Relaxed structures from a DFT study of OH adsorbed on Mo(110) precovered with 6.2 O per nm²

They can include metastable forms and reference structures, such as a clean host or a free molecule. Learned potentials proposed many of the starting structures, and made any amorphous part.

A slab (HMo64O8), relaxed in rev-vdW-DF2 with the first 32 atoms held:
73
Lattice="10.9074 0 0 -3.6358 10.2836 0 0 0 22.5" pbc="T T F"
Mo 0 0 6
Mo 2.727 0 6
Mo 5.454 0 6
Mo 8.181 0 6
Mo -0.909 2.571 6
Mo 1.818 2.571 6
Mo 4.545 2.571 6
Mo 7.272 2.571 6
Mo -1.818 5.142 6
Mo 0.909 5.142 6
Mo 3.636 5.142 6
Mo 6.363 5.142 6
Mo -2.727 7.713 6
Mo 0 7.713 6
Mo 2.727 7.713 6
Mo 5.454 7.713 6
Mo 0.909 1.285 8.226
Mo 3.636 1.285 8.226
Mo 6.363 1.285 8.226
Mo 9.089 1.285 8.226
Mo 0 3.856 8.226
Mo 2.727 3.856 8.226
Mo 5.454 3.856 8.226
Mo 8.181 3.856 8.226
Mo -0.909 6.427 8.226
Mo 1.818 6.427 8.226
Mo 4.545 6.427 8.226
Mo 7.272 6.427 8.226
Mo -1.818 8.998 8.226
Mo 0.909 8.998 8.226
Mo 3.636 8.998 8.226
Mo 6.363 8.998 8.226
Mo -0.904 2.577 10.422
Mo 1.817 2.57 10.428
Mo 4.546 2.569 10.427
Mo 7.272 2.567 10.43
Mo -0.002 7.713 10.439
Mo 5.457 7.712 10.43
Mo 2.718 0.015 10.489
Mo 5.446 0.015 10.503
Mo 8.171 0.016 10.496
Mo 10.896 0.012 10.494
Mo -1.807 5.127 10.499
Mo 0.918 5.131 10.489
Mo 3.645 5.127 10.495
Mo 6.372 5.128 10.489
Mo -2.727 7.716 10.461
Mo 2.723 7.712 10.466
Mo 7.18 6.491 12.649
Mo -1.736 8.925 12.649
Mo 3.756 8.896 12.629
Mo 0.805 1.325 12.692
Mo 3.539 1.32 12.687
Mo 6.257 1.329 12.706
Mo 9.003 1.319 12.667
Mo 0.1 3.823 12.694
Mo 2.829 3.82 12.693
Mo 5.557 3.81 12.693
Mo 8.278 3.822 12.696
Mo -0.95 6.48 12.682
Mo 1.707 6.489 12.655
Mo 4.503 6.491 12.674
Mo 0.939 8.95 12.682
Mo 6.397 8.96 12.686
O 2.173 0.301 13.816
O 4.914 0.277 13.842
O 10.358 0.297 13.841
O 1.458 4.845 13.827
O -1.281 4.867 13.835
O 4.176 4.871 13.823
O 6.911 4.852 13.826
O 7.585 0.325 14.032
H 7.571 0.349 15.007

A slab (HMo64O8), relaxed in rev-vdW-DF2 with the first 32 atoms held:
73
Lattice="10.9074 0 0 -3.6358 10.2836 0 0 0 22.5" pbc="T T F"
Mo 0 0 6
Mo 2.727 0 6
Mo 5.454 0 6
Mo 8.181 0 6
Mo -0.909 2.571 6
Mo 1.818 2.571 6
Mo 4.545 2.571 6
Mo 7.272 2.571 6
Mo -1.818 5.142 6
Mo 0.909 5.142 6
Mo 3.636 5.142 6
Mo 6.363 5.142 6
Mo -2.727 7.713 6
Mo 0 7.713 6
Mo 2.727 7.713 6
Mo 5.454 7.713 6
Mo 0.909 1.285 8.226
Mo 3.636 1.285 8.226
Mo 6.363 1.285 8.226
Mo 9.089 1.285 8.226
Mo 0 3.856 8.226
Mo 2.727 3.856 8.226
Mo 5.454 3.856 8.226
Mo 8.181 3.856 8.226
Mo -0.909 6.427 8.226
Mo 1.818 6.427 8.226
Mo 4.545 6.427 8.226
Mo 7.272 6.427 8.226
Mo -1.818 8.998 8.226
Mo 0.909 8.998 8.226
Mo 3.636 8.998 8.226
Mo 6.363 8.998 8.226
Mo 1.804 2.578 10.429
Mo 4.559 2.576 10.438
Mo 7.297 2.551 10.416
Mo 9.979 2.564 10.431
Mo 0.031 7.696 10.439
Mo 5.467 7.713 10.422
Mo 0 0.005 10.494
Mo 2.73 0.01 10.483
Mo -1.798 5.121 10.47
Mo 0.906 5.109 10.479
Mo 3.616 5.142 10.503
Mo 6.369 5.144 10.469
Mo -2.708 7.703 10.48
Mo 2.728 7.699 10.494
Mo 1.833 10.282 10.512
Mo 4.548 10.274 10.502
Mo 5.558 3.736 12.589
Mo 7.243 6.468 12.61
Mo -1.65 8.971 12.638
Mo 0.802 1.331 12.697
Mo 3.552 1.294 12.667
Mo 6.275 1.296 12.701
Mo 9.03 1.321 12.674
Mo 0.102 3.797 12.674
Mo 2.807 3.82 12.69
Mo 8.199 3.836 12.662
Mo 4.686 6.363 12.697
Mo -0.912 6.506 12.678
Mo 3.82 8.808 12.691
Mo 6.4 8.935 12.685
Mo 0.935 8.962 12.698
Mo 1.751 6.467 12.763
O 2.157 0.322 13.829
O 10.373 0.271 13.834
O 4.255 4.743 13.825
O 8.687 5.47 13.797
O 4.889 0.346 13.857
O 1.395 4.792 13.861
O 2.311 8.036 13.895
O 7.611 0.326 14.034
H 7.542 0.338 15.008

A slab (HMo64O8), relaxed in rev-vdW-DF2 with the first 32 atoms held:
73
Lattice="10.9074 0 0 -3.6358 10.2836 0 0 0 22.5" pbc="T T F"
Mo 0 0 6
Mo 2.727 0 6
Mo 5.454 0 6
Mo 8.181 0 6
Mo -0.909 2.571 6
Mo 1.818 2.571 6
Mo 4.545 2.571 6
Mo 7.272 2.571 6
Mo -1.818 5.142 6
Mo 0.909 5.142 6
Mo 3.636 5.142 6
Mo 6.363 5.142 6
Mo -2.727 7.713 6
Mo 0 7.713 6
Mo 2.727 7.713 6
Mo 5.454 7.713 6
Mo 0.909 1.285 8.226
Mo 3.636 1.285 8.226
Mo 6.363 1.285 8.226
Mo 9.089 1.285 8.226
Mo 0 3.856 8.226
Mo 2.727 3.856 8.226
Mo 5.454 3.856 8.226
Mo 8.181 3.856 8.226
Mo -0.909 6.427 8.226
Mo 1.818 6.427 8.226
Mo 4.545 6.427 8.226
Mo 7.272 6.427 8.226
Mo -1.818 8.998 8.226
Mo 0.909 8.998 8.226
Mo 3.636 8.998 8.226
Mo 6.363 8.998 8.226
Mo 5.45 0.009 10.43
Mo 8.175 0.002 10.447
Mo 10.891 0.008 10.412
Mo 9.08 5.148 10.434
Mo 3.598 5.165 10.439
Mo -0.913 10.271 10.443
Mo 1.814 2.562 10.493
Mo 4.534 2.57 10.492
Mo 7.264 2.577 10.514
Mo 9.992 2.554 10.489
Mo 0.867 5.133 10.453
Mo 6.349 5.153 10.504
Mo -0.003 7.712 10.487
Mo 2.709 7.717 10.487
Mo 5.442 7.72 10.49
Mo 8.173 7.728 10.454
Mo -1.917 9.06 12.587
Mo 3.507 9.107 12.639
Mo 9.169 1.24 12.694
Mo 0.993 1.256 12.699
Mo 3.751 1.293 12.69
Mo 6.447 1.289 12.719
Mo -0.175 3.942 12.666
Mo 2.648 3.935 12.669
Mo 8.178 3.892 12.685
Mo 5.234 3.974 12.694
Mo 1.81 6.362 12.687
Mo 7.263 6.388 12.657
Mo -0.958 6.455 12.678
Mo 4.468 6.464 12.705
Mo 6.362 8.996 12.665
Mo 0.833 9.113 12.69
O -0.353 2.266 13.826
O 2.348 2.333 13.815
O 5.887 7.396 13.825
O 3.008 7.499 13.831
O -0.495 8.097 13.814
O 5.079 2.279 13.877
O 7.839 2.251 13.86
O 6.828 4.736 14.065
H 6.908 4.563 15.024

A slab (HMo64O8), relaxed in rev-vdW-DF2 with the first 32 atoms held:
73
Lattice="10.9074 0 0 -3.6358 10.2836 0 0 0 22.5" pbc="T T F"
Mo 0 0 6
Mo 2.727 0 6
Mo 5.454 0 6
Mo 8.181 0 6
Mo -0.909 2.571 6
Mo 1.818 2.571 6
Mo 4.545 2.571 6
Mo 7.272 2.571 6
Mo -1.818 5.142 6
Mo 0.909 5.142 6
Mo 3.636 5.142 6
Mo 6.363 5.142 6
Mo -2.727 7.713 6
Mo 0 7.713 6
Mo 2.727 7.713 6
Mo 5.454 7.713 6
Mo 0.909 1.285 8.226
Mo 3.636 1.285 8.226
Mo 6.363 1.285 8.226
Mo 9.089 1.285 8.226
Mo 0 3.856 8.226
Mo 2.727 3.856 8.226
Mo 5.454 3.856 8.226
Mo 8.181 3.856 8.226
Mo -0.909 6.427 8.226
Mo 1.818 6.427 8.226
Mo 4.545 6.427 8.226
Mo 7.272 6.427 8.226
Mo -1.818 8.998 8.226
Mo 0.909 8.998 8.226
Mo 3.636 8.998 8.226
Mo 6.363 8.998 8.226
Mo 5.471 0.002 10.439
Mo 8.162 0.014 10.412
Mo 0.872 5.148 10.433
Mo -0.887 10.281 10.434
Mo 7.265 10.278 10.446
Mo 1.81 2.556 10.491
Mo 4.55 2.576 10.498
Mo 7.273 2.567 10.486
Mo 9.993 2.561 10.494
Mo 3.601 5.153 10.469
Mo 6.359 5.158 10.45
Mo 9.072 5.154 10.453
Mo -2.71 7.722 10.484
Mo -0.003 7.73 10.498
Mo 2.718 7.717 10.49
Mo 5.455 7.699 10.493
Mo 2.557 3.911 12.641
Mo 5.356 3.884 12.631
Mo 8.064 3.92 12.647
Mo 6.299 9.076 12.562
Mo 3.738 1.238 12.703
Mo 6.461 1.237 12.705
Mo 1.011 1.271 12.683
Mo 9.182 1.268 12.703
Mo -0.091 3.927 12.676
Mo -0.887 6.367 12.664
Mo 1.853 6.355 12.703
Mo 4.559 6.407 12.68
Mo -1.878 9.038 12.695
Mo 3.622 9.028 12.658
Mo 0.816 9.069 12.687
Mo 7.226 6.379 12.761
O -0.367 2.298 13.831
O 2.379 2.286 13.829
O 5.079 2.295 13.823
O 7.811 2.293 13.832
O 3.106 7.428 13.842
O -0.438 7.98 13.829
O 7.61 8.152 13.824
O 5.841 6.131 14.349
H 5.83 6.85 15.015

A slab (HMo64O8), relaxed in rev-vdW-DF2 with the first 32 atoms held:
73
Lattice="10.9074 0 0 -3.6358 10.2836 0 0 0 22.5" pbc="T T F"
Mo 0 0 6
Mo 2.727 0 6
Mo 5.454 0 6
Mo 8.181 0 6
Mo -0.909 2.571 6
Mo 1.818 2.571 6
Mo 4.545 2.571 6
Mo 7.272 2.571 6
Mo -1.818 5.142 6
Mo 0.909 5.142 6
Mo 3.636 5.142 6
Mo 6.363 5.142 6
Mo -2.727 7.713 6
Mo 0 7.713 6
Mo 2.727 7.713 6
Mo 5.454 7.713 6
Mo 0.909 1.285 8.226
Mo 3.636 1.285 8.226
Mo 6.363 1.285 8.226
Mo 9.089 1.285 8.226
Mo 0 3.856 8.226
Mo 2.727 3.856 8.226
Mo 5.454 3.856 8.226
Mo 8.181 3.856 8.226
Mo -0.909 6.427 8.226
Mo 1.818 6.427 8.226
Mo 4.545 6.427 8.226
Mo 7.272 6.427 8.226
Mo -1.818 8.998 8.226
Mo 0.909 8.998 8.226
Mo 3.636 8.998 8.226
Mo 6.363 8.998 8.226
Mo 8.192 0.007 10.431
Mo 10.891 0.011 10.408
Mo 3.601 5.148 10.426
Mo 9.084 5.151 10.44
Mo -2.729 7.725 10.45
Mo -0.92 10.277 10.441
Mo 1.821 10.277 10.438
Mo -0.905 2.565 10.489
Mo 1.815 2.556 10.498
Mo 4.535 2.562 10.49
Mo 7.267 2.574 10.514
Mo 0.89 5.138 10.466
Mo 6.346 5.158 10.51
Mo 0.001 7.716 10.494
Mo 2.719 7.726 10.487
Mo 5.447 7.727 10.477
Mo 6.34 9.003 12.646
Mo -1.905 9.058 12.574
Mo 9.183 1.233 12.692
Mo 1.007 1.26 12.7
Mo 3.743 1.288 12.679
Mo 6.469 1.265 12.705
Mo -0.161 3.933 12.671
Mo 2.671 3.928 12.693
Mo 8.187 3.893 12.682
Mo 5.226 3.959 12.689
Mo -0.976 6.449 12.692
Mo 1.856 6.383 12.658
Mo 4.488 6.404 12.681
Mo 7.296 6.394 12.672
Mo 0.833 9.063 12.706
Mo 3.537 9.095 12.67
O 7.848 2.249 13.847
O -0.351 2.267 13.83
O 2.354 2.313 13.832
O 5.818 7.393 13.812
O 2.268 8.024 13.822
O -0.578 8.093 13.818
O 5.107 2.253 13.86
O 6.83 4.733 14.058
H 6.911 4.558 15.016

A slab (Mo64O7), relaxed in rev-vdW-DF2 with the first 32 atoms held:
71
Lattice="10.9074 0 0 -3.6358 10.2836 0 0 0 22.5" pbc="T T F"
Mo 0 0 6
Mo 2.727 0 6
Mo 5.454 0 6
Mo 8.181 0 6
Mo -0.909 2.571 6
Mo 1.818 2.571 6
Mo 4.545 2.571 6
Mo 7.272 2.571 6
Mo -1.818 5.142 6
Mo 0.909 5.142 6
Mo 3.636 5.142 6
Mo 6.363 5.142 6
Mo -2.727 7.713 6
Mo 0 7.713 6
Mo 2.727 7.713 6
Mo 5.454 7.713 6
Mo 0.909 1.285 8.226
Mo 3.636 1.285 8.226
Mo 6.363 1.285 8.226
Mo 9.089 1.285 8.226
Mo 0 3.856 8.226
Mo 2.727 3.856 8.226
Mo 5.454 3.856 8.226
Mo 8.181 3.856 8.226
Mo -0.909 6.427 8.226
Mo 1.818 6.427 8.226
Mo 4.545 6.427 8.226
Mo 7.272 6.427 8.226
Mo -1.818 8.998 8.226
Mo 0.909 8.998 8.226
Mo 3.636 8.998 8.226
Mo 6.363 8.998 8.226
Mo 1.804 2.576 10.438
Mo 4.57 2.571 10.448
Mo 7.292 2.558 10.4
Mo 0.024 7.702 10.438
Mo 5.465 7.713 10.415
Mo 2.733 0.015 10.49
Mo 5.462 0.003 10.495
Mo 9.968 2.556 10.454
Mo -1.803 5.129 10.473
Mo 0.902 5.114 10.489
Mo 3.62 5.141 10.51
Mo 6.369 5.148 10.474
Mo -2.715 7.709 10.48
Mo 2.72 7.704 10.496
Mo -3.624 10.278 10.494
Mo 4.551 10.266 10.483
Mo 9.011 1.353 12.61
Mo 5.559 3.731 12.585
Mo 7.222 6.5 12.615
Mo 3.773 8.81 12.642
Mo -1.667 8.982 12.636
Mo 0.826 1.345 12.702
Mo 3.575 1.295 12.677
Mo 6.34 1.277 12.686
Mo 0.115 3.826 12.674
Mo 2.815 3.816 12.698
Mo 8.198 3.849 12.665
Mo 4.689 6.354 12.704
Mo -0.93 6.52 12.682
Mo 0.938 8.964 12.697
Mo 6.327 8.997 12.708
Mo 1.72 6.455 12.759
O 2.173 0.321 13.833
O 4.981 0.342 13.84
O 10.342 0.336 13.824
O 4.272 4.738 13.829
O 8.661 5.488 13.797
O 1.431 4.786 13.877
O 2.332 8.036 13.873
